Relaxed surfaces of BaLaSbO (P4/nmm)

Miller indices refer to the conventional cell with roughly a = 4.9 Å, c = 9.7 Å. A slab's termination, or an adsorbate's site, needn't be the most stable one. Unless it was free, the lattice is the bulk crystal's, which may come from another functional.

A (001) slab (4 Ba, 4 La, 4 O and 4 Sb atoms), relaxed in r2SCAN+rVV10:
16
Lattice="4.8974 0 0 0 4.8974 0 0 0 31.8275" pbc="T T F"
La 1.224 1.224 7.955
Sb 3.673 3.673 8.183
O 1.224 1.224 10.079
Ba 3.673 1.224 11.134
Ba 1.224 3.673 11.134
O 3.673 3.673 12.184
Sb 1.224 1.224 14.053
La 3.673 3.673 14.367
La 1.224 1.224 17.46
Sb 3.673 3.673 17.774
O 1.224 1.224 19.644
Ba 3.673 1.224 20.693
Ba 1.224 3.673 20.693
O 3.673 3.673 21.749
Sb 1.224 1.224 23.644
La 3.673 3.673 23.873

A (110) slab (6 Ba, 6 La, 6 O and 6 Sb atoms), relaxed in r2SCAN+rVV10:
24
Lattice="6.9259 0 0 0 9.564 0 0 0 26.1889" pbc="T T F"
Ba 1.731 0 8.026
O 3.265 1.145 9.558
O 0.198 8.419 9.558
Sb 0.017 2.933 9.691
Sb 3.446 6.631 9.691
La 3.42 3.287 9.891
La 0.043 6.277 9.891
Ba 5.194 0 11.015
Ba 1.731 0 11.445
O 6.836 0.966 13.094
Sb 3.414 2.923 13.094
La 6.846 3.13 13.094
La 3.543 6.434 13.094
Sb 0.049 6.641 13.094
O 3.553 8.598 13.094
Ba 1.731 0 14.744
Ba 5.194 0 15.174
La 3.42 3.287 16.298
La 0.043 6.277 16.298
Sb 0.017 2.933 16.498
Sb 3.446 6.631 16.498
O 3.265 1.145 16.631
O 0.198 8.419 16.631
Ba 1.731 0 18.163

A (100) slab (6 Ba, 6 La, 6 O and 6 Sb atoms), relaxed in r2SCAN+rVV10:
24
Lattice="4.8974 0 0 0 9.564 0 0 0 28.0434" pbc="T T F"
Ba 3.673 0.33 7.557
O 1.224 8.372 7.798
Sb 1.224 3.005 8.065
La 1.224 6.308 8.352
Ba 1.224 0.006 10.242
O 3.673 0.957 10.154
La 3.673 3.17 10.305
Sb 3.673 6.64 10.44
Ba 3.673 9.555 12.748
Sb 1.224 2.913 12.815
O 1.224 8.542 12.811
La 1.224 6.36 12.919
La 3.673 3.204 15.124
O 3.673 1.022 15.233
Sb 3.673 6.651 15.228
Ba 1.224 0.009 15.295
Sb 1.224 2.924 17.603
La 1.224 6.394 17.738
Ba 3.673 9.558 17.801
O 1.224 8.607 17.89
La 3.673 3.256 19.691
Sb 3.673 6.559 19.979
O 3.673 1.192 20.246
Ba 1.224 9.234 20.486

A (211) slab (10 Ba, 10 La, 10 O and 10 Sb atoms), relaxed in r2SCAN+rVV10:
40
Lattice="10.745 0 0 4.4643 9.9996 0 0 0 26.2344" pbc="T T F"
Sb 5.439 7.765 8.15
Ba 12.808 6.269 8.2
O 10.926 1.499 8.761
O 10.359 5.76 8.991
La 8.472 6.849 8.997
La 2.082 0.719 9.183
Ba 13.473 9.953 9.157
Sb 9.806 9.562 9.914
Ba 10.233 3.369 10.227
Sb 3.138 3.835 10.206
O 13.279 7.675 10.485
La 6.134 2.591 10.997
O 8.176 1.792 11.08
La 4.524 6.923 11.15
Ba 11.305 6.37 11.513
Sb 7.613 5.613 11.912
Sb 0.841 0.131 12.212
Ba 12.416 9.457 12.598
O 11.057 4.009 12.781
La 8.494 8.874 12.965
La 2.251 3.118 13.27
O 10.433 7.983 13.454
Ba 9.074 2.535 13.637
Sb 5.44 1.862 14.022
Sb 3.132 6.379 14.322
Ba 10.185 5.622 14.721
La 6.221 5.069 15.085
O 8.85 0.201 15.154
La 4.611 9.402 15.237
O 8.211 4.318 15.749
Sb 7.607 8.158 16.028
Ba 11.257 8.624 16.007
Sb 11.684 2.43 16.32
La 4.198 1.275 17.051
Ba 8.017 2.04 17.078
La 13.018 5.143 17.237
O 11.131 6.233 17.244
O 6.099 0.494 17.473
Ba 8.682 5.724 18.034
Sb 5.306 4.227 18.084
